Relaxed point defects in ScOF (P21/m)

Each is one defect in a periodic cell, named by the atoms that it adds and removes. Nearby atoms may have rearranged, and its site needn't be the most stable one. Unless it was free, the lattice is the bulk crystal's, which may come from another functional.

F in place of one Sc atom (F25O24Sc23, charge -1, atomic moments summing to 0.8 μB), loosely relaxed in r2SCAN:
72
Lattice="6.5902 6.7973 -3.5823 6.5902 -6.7973 -3.5823 -9.5709 0 -3.9956" pbc="T T T"
O 2.864 -1.071 -10.357
F 4.054 0.848 -9.19
Sc 1.699 -0.945 -8.755
Sc 1.701 2.643 -8.755
Sc 7.106 -0.83 -8.563
F 0.406 0.849 -8.554
F 0.363 -2.582 -8.526
O 2.873 0.849 -8.395
O 2.968 -2.564 -8.284
O 8.446 0.849 -8.177
F 6.015 0.849 -8.131
O -3.723 -4.027 -6.774
O -3.518 -0.836 -6.724
O -3.519 2.537 -6.724
O 1.877 -4.253 -6.578
F -0.916 -0.855 -6.566
O 1.843 -0.8 -6.62
O 1.844 2.5 -6.62
F -0.917 2.555 -6.566
F -0.837 -4.051 -6.538
F -0.837 5.748 -6.541
F 4.454 -4.242 -6.363
Sc -2.322 -2.614 -6.355
O 7.24 -0.878 -6.45
F 4.442 -0.792 -6.441
Sc -2.319 0.851 -6.381
F 4.443 2.49 -6.442
O 7.24 2.578 -6.45
Sc -2.324 4.314 -6.355
F 9.776 -0.884 -6.299
Sc 3.043 -2.531 -6.236
Sc 3.076 0.85 -6.181
Sc 3.043 4.232 -6.237
Sc 8.417 -2.571 -6.104
Sc 8.438 0.85 -6.13
Sc -4.799 -0.838 -5.086
Sc -4.799 2.537 -5.085
Sc 0.517 -4.269 -4.979
Sc 0.537 -0.845 -4.965
Sc 0.537 2.546 -4.965
F -6.228 -2.516 -4.944
F -6.199 0.848 -4.932
Sc 5.959 -0.844 -4.822
F -0.832 0.85 -4.777
Sc 5.959 2.546 -4.822
Sc 5.893 -4.199 -4.738
O -3.622 -2.534 -4.703
F -0.86 -2.469 -4.67
F 4.523 -2.468 -4.679
O -3.597 0.85 -4.731
F -0.861 4.17 -4.669
F 4.522 4.169 -4.681
F 4.568 -5.946 -4.599
O 1.736 -2.504 -4.613
O 1.799 0.851 -4.6
F 4.547 0.85 -4.605
O 1.736 4.204 -4.613
O 7.154 -2.539 -4.478
O 7.162 0.851 -4.479
O 7.152 4.24 -4.479
O -4.714 -0.845 -2.997
F -2.137 -0.854 -2.782
O 0.659 -0.766 -2.832
O 0.659 2.467 -2.831
F 3.186 -4.213 -2.715
F 3.285 -0.851 -2.722
F 3.285 2.551 -2.72
Sc -3.499 0.85 -2.62
Sc 1.968 0.85 -2.557
Sc 1.826 -2.524 -2.522
Sc -0.699 -0.897 -1.156
O 0.532 0.85 -0.926

F in place of one Sc atom (F25O24Sc23, charge -3, atomic moments summing to 0.9 μB), loosely relaxed in r2SCAN:
72
Lattice="6.5902 6.7973 -3.5823 6.5902 -6.7973 -3.5823 -9.5709 0 -3.9956" pbc="T T T"
O 2.945 -0.984 -10.302
Sc 1.739 -0.865 -8.726
Sc 1.736 2.566 -8.728
F 0.363 -2.525 -8.583
Sc 6.977 -0.707 -8.606
F 0.3 0.85 -8.498
O 2.932 -2.567 -8.279
O 2.825 0.852 -8.323
O 8.383 0.849 -8.126
F 5.708 0.852 -7.757
O -3.646 -4.113 -6.722
O -3.588 -0.832 -6.712
O -3.589 2.53 -6.713
O 1.894 -4.244 -6.579
F -0.778 -3.733 -6.628
O 1.819 -0.837 -6.596
O 1.816 2.537 -6.598
F -0.776 5.423 -6.624
F -0.977 -0.83 -6.545
F -0.979 2.53 -6.548
F 4.377 -0.878 -6.352
O 7.2 -0.864 -6.439
Sc -2.384 0.85 -6.357
F 4.377 2.581 -6.354
O 7.201 2.564 -6.441
F 0.003 -5.95 -6.305
F 4.459 -4.294 -6.343
Sc -2.372 -2.557 -6.336
F 9.786 -0.822 -6.294
Sc -2.376 4.254 -6.336
Sc 3.022 -2.577 -6.202
Sc 3.038 0.852 -6.207
Sc 3.021 4.276 -6.204
Sc 8.389 -2.531 -6.133
Sc 8.383 0.85 -6.098
Sc -4.868 -0.851 -5.068
F -6.182 0.851 -5.119
Sc -4.867 2.55 -5.068
Sc 0.39 -4.392 -5.026
F -6.23 -2.57 -5.003
Sc 0.507 -0.887 -4.957
Sc 0.505 2.589 -4.957
Sc 5.911 -0.871 -4.823
F -0.874 0.852 -4.766
Sc 5.913 2.571 -4.825
Sc 5.977 -4.314 -4.748
O -3.658 -2.531 -4.698
O -3.633 0.849 -4.714
F 4.516 -5.949 -4.55
O 1.679 -2.575 -4.635
F 4.508 -2.562 -4.617
F -0.947 -2.459 -4.619
O 1.726 0.852 -4.623
F 4.508 0.852 -4.621
F -0.952 4.155 -4.614
O 1.678 4.276 -4.634
F 4.508 4.263 -4.619
O 7.117 -2.528 -4.467
O 7.092 0.85 -4.453
O 7.116 4.229 -4.468
O -4.698 -0.856 -2.997
O 0.635 -0.869 -2.891
O 0.636 2.571 -2.89
F 3.214 -0.893 -2.753
F -2.132 -0.806 -2.763
F 3.217 2.595 -2.753
F 3.194 -4.275 -2.713
Sc 1.797 -2.564 -2.553
Sc -3.557 0.848 -2.6
Sc 1.809 0.852 -2.533
Sc -0.615 -0.783 -1.164
O 0.529 0.85 -0.977

O in place of one Sc atom (F24O25Sc23, charge +1), loosely relaxed in r2SCAN:
72
Lattice="6.5902 6.7973 -3.5823 6.5902 -6.7973 -3.5823 -9.5709 0 -3.9956" pbc="T T T"
O 2.961 -0.796 -10.345
Sc 1.711 -0.807 -8.621
Sc 1.677 2.473 -8.562
F 0.338 -2.549 -8.494
Sc 7.094 -0.817 -8.547
F 0.345 4.258 -8.498
F 0.24 0.839 -8.439
O 2.948 -2.493 -8.34
F 5.874 0.844 -8.259
O 2.797 0.849 -8.247
O 8.414 0.828 -8.172
O -2.707 -5.759 -6.955
O -3.517 -4.671 -6.848
O -3.481 -0.84 -6.693
O -3.507 2.571 -6.699
O 1.852 -4.25 -6.575
O 1.818 2.573 -6.557
F 4.438 -4.212 -6.526
F -0.866 -4.006 -6.496
O 1.819 -0.875 -6.542
F -0.899 -0.844 -6.533
F -0.921 2.6 -6.533
F -0.844 5.758 -6.539
O 7.235 -0.888 -6.395
Sc -2.32 0.896 -6.351
F 4.437 2.545 -6.372
O 7.26 2.558 -6.412
Sc -2.191 -2.472 -6.312
F 4.434 -0.867 -6.348
F 9.834 -0.838 -6.264
Sc 3.095 0.828 -6.266
Sc -2.274 4.318 -6.321
Sc 3 -2.54 -6.218
Sc 3.039 4.234 -6.231
Sc 8.464 -2.531 -6.08
Sc 8.423 0.84 -6.093
Sc -4.812 -0.883 -5.106
Sc -4.814 2.57 -5.086
Sc 5.875 -4.157 -5.037
F -6.198 0.834 -4.984
Sc 0.506 -4.298 -4.944
O -3.631 -2.68 -4.853
Sc 0.569 -0.846 -4.912
Sc 0.548 2.575 -4.944
F 4.685 -5.916 -4.76
Sc 5.934 -0.832 -4.769
F -0.81 0.865 -4.765
Sc 5.944 2.534 -4.786
O -3.625 0.848 -4.739
F 4.527 -2.611 -4.626
O 1.744 -2.536 -4.554
F -0.853 -2.429 -4.617
F 4.544 0.846 -4.578
O 1.816 0.858 -4.623
F -0.841 4.199 -4.641
O 1.769 4.239 -4.576
F 4.536 4.267 -4.63
O 7.091 -2.628 -4.409
O 7.128 0.849 -4.446
O 7.11 4.274 -4.449
O -4.717 -0.883 -3.027
F -2.142 -0.883 -2.855
F 3.331 -0.898 -2.768
O 0.717 -0.722 -2.764
O 0.706 2.458 -2.83
F 3.313 -4.27 -2.68
Sc -3.55 0.837 -2.669
Sc 2.074 0.847 -2.663
F 3.312 2.597 -2.737
Sc 1.869 -2.562 -2.49
Sc -0.693 -0.934 -1.289
O 0.59 0.94 -0.688

O in place of one Sc atom (F24O25Sc23, charge -1), relaxed in r2SCAN:
72
Lattice="6.5902 6.7973 -3.5823 6.5902 -6.7973 -3.5823 -9.5709 0 -3.9956" pbc="T T T"
O 2.993 -0.742 -10.199
O 3.815 0.224 -9.44
Sc 1.759 2.611 -8.77
Sc 1.575 -0.936 -8.569
Sc 7.102 -0.797 -8.579
F 0.393 4.235 -8.552
F 0.322 -2.594 -8.481
F 0.362 0.86 -8.495
O 2.918 0.756 -8.44
O 2.923 -2.521 -8.319
F 5.882 0.868 -8.277
O 8.391 0.867 -8.176
O -3.686 -4.038 -6.764
O -3.522 -0.828 -6.724
O -3.504 2.565 -6.698
O 1.872 -4.248 -6.588
F -0.902 -0.848 -6.577
O 1.839 -0.831 -6.573
O 1.905 2.48 -6.642
F -0.909 2.577 -6.562
F -0.764 5.635 -6.594
F -0.834 -4.025 -6.542
O 7.232 -0.842 -6.469
F 4.459 -4.259 -6.36
Sc -2.324 -2.61 -6.371
F 4.436 -0.796 -6.434
Sc -2.32 0.839 -6.374
F 4.46 2.544 -6.361
O 7.219 2.585 -6.429
F 9.824 -0.88 -6.254
Sc -2.267 4.261 -6.304
Sc 3.068 -2.565 -6.217
Sc 3.085 0.848 -6.157
Sc 3.077 4.265 -6.241
Sc 8.404 -2.556 -6.135
Sc 8.418 0.867 -6.116
Sc -4.809 -0.836 -5.089
Sc -4.821 2.524 -5.082
Sc 0.495 -4.264 -4.983
Sc 0.576 2.555 -4.977
Sc 0.536 -0.867 -4.944
F -6.195 0.861 -4.921
Sc 5.98 -4.282 -4.758
Sc 5.959 -0.855 -4.821
F -0.826 0.856 -4.79
Sc 5.958 2.594 -4.786
O -3.609 -2.52 -4.705
F -0.86 -2.476 -4.67
F 4.536 -2.48 -4.676
O -3.595 0.86 -4.735
F -0.89 4.165 -4.651
O 1.745 4.248 -4.659
F 4.529 -5.963 -4.583
O 1.762 -2.547 -4.614
O 1.783 0.847 -4.601
F 4.549 0.855 -4.593
F 4.556 4.299 -4.61
O 7.165 -2.525 -4.488
O 7.15 0.869 -4.465
O 7.141 4.307 -4.412
O -4.7 -0.818 -3.002
O 0.661 -0.872 -2.891
O 0.669 2.575 -2.91
F -2.103 -0.814 -2.825
F 3.198 -4.259 -2.714
F 3.251 -0.84 -2.685
F 3.274 2.567 -2.706
Sc -3.512 0.859 -2.621
Sc 1.84 -2.54 -2.517
Sc 1.855 0.869 -2.489
Sc -0.591 -0.757 -1.267
O 0.522 0.857 -1.011

O in place of one Sc atom (F24O25Sc23, charge -3), loosely relaxed in r2SCAN:
72
Lattice="6.5902 6.7973 -3.5823 6.5902 -6.7973 -3.5823 -9.5709 0 -3.9956" pbc="T T T"
O 2.913 -1.091 -10.357
Sc 1.81 -0.811 -8.717
Sc 1.756 2.538 -8.672
F 0.422 -2.535 -8.572
Sc 7.071 -0.812 -8.551
F 0.284 0.826 -8.483
F 0.369 4.244 -8.524
F 5.86 0.871 -8.436
O 3.005 -2.582 -8.268
O 2.823 0.87 -8.284
O 8.402 0.847 -8.149
O -2.1 -5.293 -7.685
O -3.83 -3.815 -6.708
O -3.548 -0.807 -6.679
O -3.544 2.512 -6.694
O 1.887 -4.286 -6.567
O 1.842 -0.91 -6.574
F -0.801 5.629 -6.557
F -0.681 -3.705 -6.512
F -0.943 -0.823 -6.506
F -0.935 2.534 -6.503
O 7.183 2.51 -6.451
O 1.809 2.588 -6.532
F 4.447 -0.798 -6.432
O 7.188 -0.833 -6.445
F 4.425 2.49 -6.4
F 4.473 -4.302 -6.313
Sc -2.362 -2.546 -6.296
F 9.79 -0.829 -6.294
Sc 3.013 0.836 -6.304
Sc -2.332 0.852 -6.323
F 9.757 2.506 -6.257
Sc -2.333 4.286 -6.344
Sc 3.066 -2.569 -6.218
Sc 3.015 4.242 -6.178
Sc 8.424 -2.545 -6.062
Sc 8.413 0.833 -6.083
Sc -4.807 2.555 -5.062
Sc 0.512 -4.282 -4.967
Sc -4.818 -0.865 -5.045
F -6.147 0.841 -4.971
Sc 0.54 -0.906 -4.943
Sc 0.536 2.563 -4.895
Sc 5.93 -0.86 -4.795
Sc 5.927 2.492 -4.802
Sc 5.909 5.818 -4.757
F 4.542 -2.488 -4.687
O -3.581 0.842 -4.68
F -0.848 0.846 -4.711
Sc 6.027 -4.289 -4.631
O 1.759 -2.601 -4.598
O -3.609 -2.494 -4.615
O 1.741 0.828 -4.63
F 4.517 0.827 -4.586
F 4.505 4.143 -4.63
F -0.874 4.171 -4.615
O 1.724 4.269 -4.56
F 4.638 -5.977 -4.526
F -0.906 -2.433 -4.542
O 7.147 4.149 -4.469
O 7.172 -2.466 -4.442
O 7.135 0.839 -4.433
O -4.742 -0.82 -2.96
O 0.667 -0.927 -2.903
O 0.709 2.525 -2.813
F -2.165 -0.854 -2.724
F 3.281 -0.893 -2.72
F 3.291 2.557 -2.723
Sc 1.962 0.832 -2.599
Sc -3.498 0.851 -2.582
Sc 1.83 -2.578 -2.516
O 0.705 0.483 -1.083

O in place of one Sc atom (F24O25Sc23, charge -5), loosely relaxed in r2SCAN:
72
Lattice="6.5902 6.7973 -3.5823 6.5902 -6.7973 -3.5823 -9.5709 0 -3.9956" pbc="T T T"
Sc 1.893 -0.582 -8.888
Sc 1.915 2.432 -8.728
F 0.57 -2.47 -8.554
Sc 7.122 -0.806 -8.553
F 0.462 4.171 -8.567
F 5.889 0.868 -8.482
F 0.227 0.99 -8.299
O 3.148 -2.654 -8.237
O 8.402 0.891 -8.2
O 3.072 0.883 -8.143
O -3.615 5.549 -6.813
O -3.574 -3.736 -6.714
O -3.492 -0.759 -6.698
O -3.499 2.524 -6.736
O 1.861 -4.239 -6.611
F -0.769 -3.963 -6.647
O 1.897 -0.847 -6.569
F -0.749 5.632 -6.591
O 7.222 -0.76 -6.502
F -0.851 -0.727 -6.462
O 7.248 2.529 -6.497
F -0.884 2.561 -6.463
O 1.9 2.572 -6.512
Sc -2.2 -2.467 -6.36
F 4.507 -0.802 -6.426
Sc -2.288 0.889 -6.363
F 4.526 2.524 -6.424
Sc -2.258 4.248 -6.332
Sc 3.11 -2.503 -6.223
F 9.718 -0.897 -6.247
Sc 3.091 0.854 -6.201
O 11.237 0.994 -6.192
Sc 3.094 4.242 -6.224
Sc 8.574 0.884 -6.124
F 4.392 -4.367 -6.048
Sc 8.443 -2.538 -6.046
Sc -4.784 -0.897 -5.103
Sc -4.78 2.626 -5.104
Sc 0.516 -4.264 -5.02
Sc 0.637 -0.83 -4.939
F -6.22 0.857 -4.885
Sc 0.623 2.59 -4.865
Sc 6.035 -0.865 -4.819
Sc 6.014 2.504 -4.847
O -3.542 -2.462 -4.659
F -0.752 -2.516 -4.738
O -3.594 0.874 -4.747
F -0.837 0.907 -4.666
O 1.785 -2.54 -4.631
F 4.577 -2.402 -4.642
F 4.598 0.861 -4.599
F 4.551 4.104 -4.602
F -0.797 4.216 -4.607
O 1.791 4.313 -4.59
O 1.781 0.852 -4.527
O 7.217 0.875 -4.469
O 7.259 4.132 -4.5
O 7.41 -2.237 -4.401
Sc 5.398 -4.816 -4.154
F 3.188 -4.051 -2.958
F -1.933 -1.196 -2.995
O -4.701 -0.828 -3.011
O 0.722 -0.888 -2.866
O 0.722 2.606 -2.839
F 3.278 -0.827 -2.653
Sc -3.605 0.861 -2.714
F 3.276 2.55 -2.639
Sc 1.897 -2.537 -2.545
Sc 1.741 0.911 -2.389
F -2.277 0.26 -1.283
Sc -0.593 -1.011 -1.24
O 0.328 0.765 -0.958

O in place of one Sc atom (F24O25Sc23, charge -2, atomic moments summing to 0.9 μB), loosely relaxed in r2SCAN:
72
Lattice="6.5902 6.7973 -3.5823 6.5902 -6.7973 -3.5823 -9.5709 0 -3.9956" pbc="T T T"
O 2.906 -1.084 -10.355
Sc 1.8 -0.818 -8.708
Sc 1.761 2.507 -8.673
F 0.408 -2.536 -8.573
Sc 7.076 -0.814 -8.555
F 0.287 0.833 -8.488
F 0.367 4.24 -8.533
F 5.87 0.869 -8.413
O 2.993 -2.574 -8.265
O 2.831 0.856 -8.28
O 8.414 0.844 -8.156
O -2.084 -5.307 -7.556
O -3.733 -3.978 -6.747
O -3.547 -0.828 -6.688
O -3.543 2.517 -6.695
O 1.886 -4.278 -6.563
O 1.824 -0.899 -6.562
F -0.807 5.643 -6.556
F -0.692 -3.748 -6.519
F -0.945 -0.836 -6.505
F -0.938 2.535 -6.502
O 1.799 2.576 -6.547
F 4.438 -0.823 -6.403
O 7.199 -0.836 -6.447
F 4.423 2.5 -6.402
O 7.197 2.517 -6.443
F 4.472 -4.268 -6.347
Sc -2.345 -2.55 -6.303
F 9.799 -0.824 -6.301
Sc 3.02 0.835 -6.304
Sc -2.334 0.85 -6.327
Sc -2.335 4.287 -6.336
Sc 3.042 -2.554 -6.217
Sc 3.011 4.232 -6.203
Sc 8.439 -2.532 -6.079
Sc 8.42 0.84 -6.088
Sc -4.824 -0.866 -5.054
Sc -4.809 2.557 -5.065
Sc 0.521 -4.283 -4.956
F -6.19 0.849 -4.961
Sc 0.533 -0.892 -4.931
Sc 0.531 2.564 -4.91
Sc 5.938 -0.838 -4.798
Sc 5.928 2.497 -4.8
Sc 5.963 -4.18 -4.728
O -3.628 -2.53 -4.664
F 4.552 -2.521 -4.661
O -3.599 0.84 -4.694
F -0.849 0.846 -4.713
Sc 5.885 5.801 -4.742
F 4.681 -5.949 -4.588
O 1.749 -2.573 -4.577
F -0.902 -2.432 -4.554
O 1.748 0.838 -4.62
F 4.523 0.832 -4.594
F -0.866 4.173 -4.616
F 4.504 4.151 -4.632
O 1.73 4.251 -4.567
O 7.167 -2.481 -4.454
O 7.141 4.165 -4.467
O 7.137 0.838 -4.434
O -4.738 -0.833 -2.974
O 0.673 -0.859 -2.844
O 0.703 2.504 -2.785
F 3.195 -4.281 -2.688
F -2.169 -0.868 -2.733
F 3.283 -0.883 -2.725
F 3.283 2.55 -2.727
Sc -3.502 0.848 -2.601
Sc 1.956 0.825 -2.625
Sc 1.833 -2.576 -2.501
O 0.698 0.55 -0.939

O in place of one Sc atom (F24O25Sc23, charge -4, atomic moments summing to 0.9 μB), loosely relaxed in r2SCAN:
72
Lattice="6.5902 6.7973 -3.5823 6.5902 -6.7973 -3.5823 -9.5709 0 -3.9956" pbc="T T T"
O 1.956 0.85 -10.014
Sc 1.846 -0.744 -8.77
Sc 1.845 2.443 -8.77
F 0.462 -2.512 -8.558
Sc 7.117 -0.811 -8.574
F 5.896 0.851 -8.435
F 0.181 0.841 -8.326
O 3.062 -2.624 -8.242
O 8.427 0.85 -8.173
O 3.037 0.85 -8.191
O -3.664 -3.769 -6.793
O -3.659 5.469 -6.791
O -3.509 -0.798 -6.719
O -3.508 2.499 -6.718
O 1.885 -4.272 -6.58
F -0.77 -3.94 -6.587
F -0.77 5.641 -6.585
O 1.867 -0.87 -6.549
F -0.893 -0.826 -6.491
O 7.215 -0.819 -6.474
F -0.89 2.523 -6.5
O 7.215 2.52 -6.474
O 1.868 2.57 -6.55
F 4.49 -4.217 -6.362
F 4.484 -0.817 -6.415
Sc -2.298 0.85 -6.365
F 4.483 2.517 -6.414
Sc -2.269 -2.529 -6.332
F 9.758 -0.855 -6.299
Sc -2.266 4.225 -6.33
Sc 3.084 -2.54 -6.224
Sc 3.058 0.85 -6.229
Sc 3.082 4.243 -6.225
Sc 8.462 -2.528 -6.094
Sc 8.46 0.85 -6.081
Sc -4.777 -0.88 -5.08
Sc -4.776 2.58 -5.08
Sc 0.526 -4.285 -4.991
F -6.127 -2.584 -4.975
Sc 0.599 -0.866 -4.918
F -6.166 0.849 -4.912
Sc 0.599 2.563 -4.921
F 4.563 -5.947 -4.751
Sc 5.969 -0.853 -4.824
Sc 5.97 2.555 -4.824
Sc 6.009 -4.282 -4.697
O -3.529 -2.475 -4.66
F 4.553 -2.468 -4.661
O -3.565 0.851 -4.725
F -0.822 0.852 -4.717
F 4.55 4.168 -4.661
O 1.781 -2.576 -4.594
F -0.807 -2.496 -4.636
O 1.767 0.849 -4.559
F 4.551 0.85 -4.606
F -0.808 4.189 -4.639
O 1.779 4.276 -4.596
O 7.236 -2.459 -4.485
O 7.143 0.851 -4.468
O 7.235 4.16 -4.485
O -4.704 -0.822 -2.998
F -2.102 -0.879 -2.781
O 0.695 -0.881 -2.841
O 0.697 2.582 -2.844
F 3.166 -4.245 -2.709
F 3.278 -0.846 -2.678
F 3.278 2.545 -2.676
Sc -3.497 0.851 -2.646
Sc 1.873 -2.568 -2.511
Sc 1.846 0.85 -2.448
Sc -0.58 -0.81 -1.109
O 0.546 0.852 -0.932

Sc in place of one F atom (F23O24Sc25, charge +2), loosely relaxed in r2SCAN:
72
Lattice="6.5902 6.7973 -3.5823 6.5902 -6.7973 -3.5823 -9.5709 0 -3.9956" pbc="T T T"
O 2.995 -0.903 -10.37
Sc 4.009 0.849 -10.139
F 5.496 -0.385 -9.36
Sc 1.751 -0.908 -8.675
Sc 1.75 2.602 -8.676
Sc 7.351 -0.865 -8.559
F 0.373 -2.603 -8.474
F 0.493 0.848 -8.529
F 0.373 4.299 -8.474
O 2.979 -2.548 -8.34
O 3.137 0.847 -8.275
O 8.524 0.847 -8.203
Sc 5.275 0.848 -7.381
O -3.597 -4.198 -6.787
O -3.527 -0.862 -6.723
O -3.528 2.556 -6.724
O 1.9 -4.244 -6.642
F 4.493 -0.952 -6.557
O 1.809 -0.883 -6.601
F -0.939 -0.815 -6.58
F -0.94 2.509 -6.581
O 1.808 2.578 -6.603
F 4.488 2.645 -6.555
F 4.482 -4.217 -6.471
O 7.085 -0.693 -6.523
O 7.081 2.386 -6.525
Sc -2.345 -2.51 -6.363
Sc -2.285 0.848 -6.36
Sc -2.346 4.204 -6.365
Sc 3.079 -2.553 -6.259
Sc 3.077 4.249 -6.259
F 9.765 -0.881 -6.234
Sc 2.858 0.848 -6.216
Sc 8.481 -2.594 -6.096
Sc 8.469 0.847 -6.079
F -1.098 -4.712 -5.778
Sc -4.819 -0.828 -5.115
Sc -4.819 2.525 -5.115
Sc 0.76 -4.238 -4.978
Sc 0.529 -0.863 -4.955
Sc 0.528 2.559 -4.956
Sc 5.927 -4.204 -4.894
F -0.753 -2.543 -4.918
F -6.253 0.848 -4.872
F 4.612 0.847 -4.948
F -0.753 4.24 -4.921
O -3.611 -2.554 -4.756
Sc 5.99 -0.869 -4.78
O -3.618 0.848 -4.775
Sc 5.991 2.562 -4.781
F 4.599 -5.949 -4.697
F 4.574 -2.517 -4.673
F -0.857 0.848 -4.745
F 4.575 4.213 -4.674
O 1.842 -2.534 -4.574
O 1.699 0.848 -4.56
O 1.843 4.229 -4.575
O 7.208 -2.541 -4.47
O 7.207 4.236 -4.472
O 7.208 0.846 -4.424
O -4.69 -0.856 -3.059
F -2.109 -0.883 -2.888
O 0.648 -0.887 -2.882
O 0.647 2.585 -2.883
F 3.173 -4.221 -2.651
F 3.257 -0.823 -2.709
Sc -3.448 0.849 -2.71
F 3.257 2.521 -2.708
Sc 1.892 -2.506 -2.515
Sc 1.851 0.849 -2.529
Sc -0.662 -0.895 -1.312
O 0.535 0.849 -0.97

Sc in place of one F atom (F23O24Sc25, charge +4), loosely relaxed in r2SCAN:
72
Lattice="6.5902 6.7973 -3.5823 6.5902 -6.7973 -3.5823 -9.5709 0 -3.9956" pbc="T T T"
O 3.017 -0.907 -10.387
Sc 4.019 0.85 -10.142
F 5.534 -0.324 -9.214
Sc 1.758 -0.88 -8.685
Sc 1.758 2.575 -8.686
Sc 7.417 -1.033 -8.599
F 0.478 0.848 -8.596
F 0.403 -2.611 -8.468
F 0.403 4.304 -8.469
O 3.016 -2.517 -8.346
O 3.097 0.847 -8.291
O 8.294 0.849 -8.282
Sc 5.503 0.848 -7.416
O -3.573 -4.192 -6.806
O -3.512 -0.861 -6.711
O -3.511 2.556 -6.711
O 1.938 -4.187 -6.639
O 1.797 -0.867 -6.606
F -0.934 -0.802 -6.577
O 6.875 -0.54 -6.637
O 6.877 2.239 -6.637
F -0.934 2.496 -6.577
O 1.797 2.562 -6.606
F 4.487 -4.221 -6.472
F 4.391 -0.678 -6.536
F 4.391 2.374 -6.538
Sc -2.335 -2.499 -6.385
Sc -2.336 4.194 -6.386
Sc 3.115 -2.508 -6.297
F 9.649 -0.895 -6.26
Sc -2.263 0.848 -6.347
Sc 3.114 4.203 -6.297
Sc 2.823 0.847 -6.164
Sc 8.556 -2.699 -6.062
Sc 8.442 0.849 -6.104
F -1.056 -4.775 -5.632
Sc -4.795 -0.828 -5.101
Sc -4.793 2.524 -5.101
Sc 0.827 -4.067 -5.017
F -0.72 -2.55 -4.953
Sc 0.517 -0.836 -4.95
F -0.719 4.247 -4.955
Sc 5.917 -4.205 -4.907
Sc 0.516 2.53 -4.95
O -3.576 -2.584 -4.764
F 4.594 -2.454 -4.753
F -6.25 0.847 -4.822
O -3.608 0.848 -4.751
F 4.593 4.152 -4.752
F 4.532 -5.95 -4.671
Sc 5.972 -0.842 -4.73
F -0.851 0.847 -4.727
F 4.587 0.849 -4.724
Sc 5.971 2.539 -4.731
O 1.891 -2.476 -4.55
O 1.702 0.847 -4.561
O 7.212 -2.492 -4.516
O 1.89 4.172 -4.549
O 7.211 4.187 -4.515
O 7.219 0.848 -4.441
O -4.652 -0.914 -3.056
F -2.104 -0.881 -2.89
O 0.665 -0.866 -2.872
O 0.664 2.56 -2.873
F 3.061 -4.208 -2.682
F 3.289 -0.79 -2.691
Sc -3.474 0.849 -2.696
F 3.29 2.483 -2.691
Sc 1.964 -2.408 -2.481
Sc 1.854 0.848 -2.502
Sc -0.673 -0.895 -1.325
O 0.515 0.848 -0.96

Sc in place of one F atom (F23O24Sc25, charge -2), loosely relaxed in r2SCAN:
72
Lattice="6.5902 6.7973 -3.5823 6.5902 -6.7973 -3.5823 -9.5709 0 -3.9956" pbc="T T T"
O 3.073 -0.836 -10.266
Sc 4.374 0.851 -9.832
Sc 1.765 -0.848 -8.665
Sc 1.764 2.547 -8.666
Sc 7.123 -0.85 -8.608
F 0.383 -2.54 -8.501
F 0.384 4.238 -8.503
F 0.366 0.849 -8.443
O 2.978 -2.53 -8.29
O 2.968 0.85 -8.297
O 8.374 0.849 -8.207
O -3.516 -4.261 -6.683
O -3.522 -0.879 -6.665
O -3.522 2.579 -6.664
O 1.88 -4.256 -6.613
F -0.893 -4.225 -6.616
O 1.802 -0.872 -6.589
F -0.942 -0.849 -6.573
Sc 5.813 0.848 -6.615
F -0.941 2.549 -6.574
O 1.802 2.57 -6.589
F -0.892 5.926 -6.617
O 7.147 -0.888 -6.479
O 7.145 2.587 -6.478
F 4.469 -4.266 -6.403
F 4.434 -0.946 -6.37
Sc -2.354 0.85 -6.439
F 4.434 2.643 -6.37
Sc -2.32 -2.581 -6.335
F 9.854 -0.851 -6.268
Sc -2.318 4.282 -6.336
Sc 3.045 -2.564 -6.208
Sc 2.974 0.849 -6.233
Sc 3.046 4.262 -6.21
Sc 8.409 -2.508 -6.107
Sc 8.486 0.849 -6.121
Sc -4.825 -0.856 -5.084
Sc -4.824 2.556 -5.083
Sc 0.533 -4.249 -5.025
Sc 0.543 -0.842 -4.944
F -6.208 0.85 -4.905
Sc 0.543 2.541 -4.943
Sc 5.98 -4.288 -4.776
F -0.839 -2.523 -4.786
O -3.617 0.85 -4.753
F -0.865 0.85 -4.805
F -0.838 4.221 -4.786
O -3.614 -2.567 -4.708
Sc 5.908 -0.999 -4.716
F 4.502 0.848 -4.702
Sc 5.908 2.698 -4.716
F 4.562 -5.948 -4.609
F 4.522 -2.66 -4.562
O 1.773 -2.512 -4.596
O 1.721 0.849 -4.561
O 7.02 0.85 -4.559
O 1.774 4.211 -4.597
F 4.523 4.359 -4.562
O 7.191 -2.63 -4.411
O 7.192 4.329 -4.412
O -4.711 -0.843 -3.031
O 0.625 -0.834 -2.86
O 0.625 2.533 -2.859
F -2.122 -0.833 -2.821
F 3.264 -4.25 -2.686
F 3.254 -0.839 -2.687
Sc -3.518 0.85 -2.664
F 3.255 2.538 -2.686
Sc 1.818 -2.593 -2.524
Sc 1.852 0.85 -2.495
Sc -0.61 -0.809 -1.194
O 0.602 0.85 -0.846
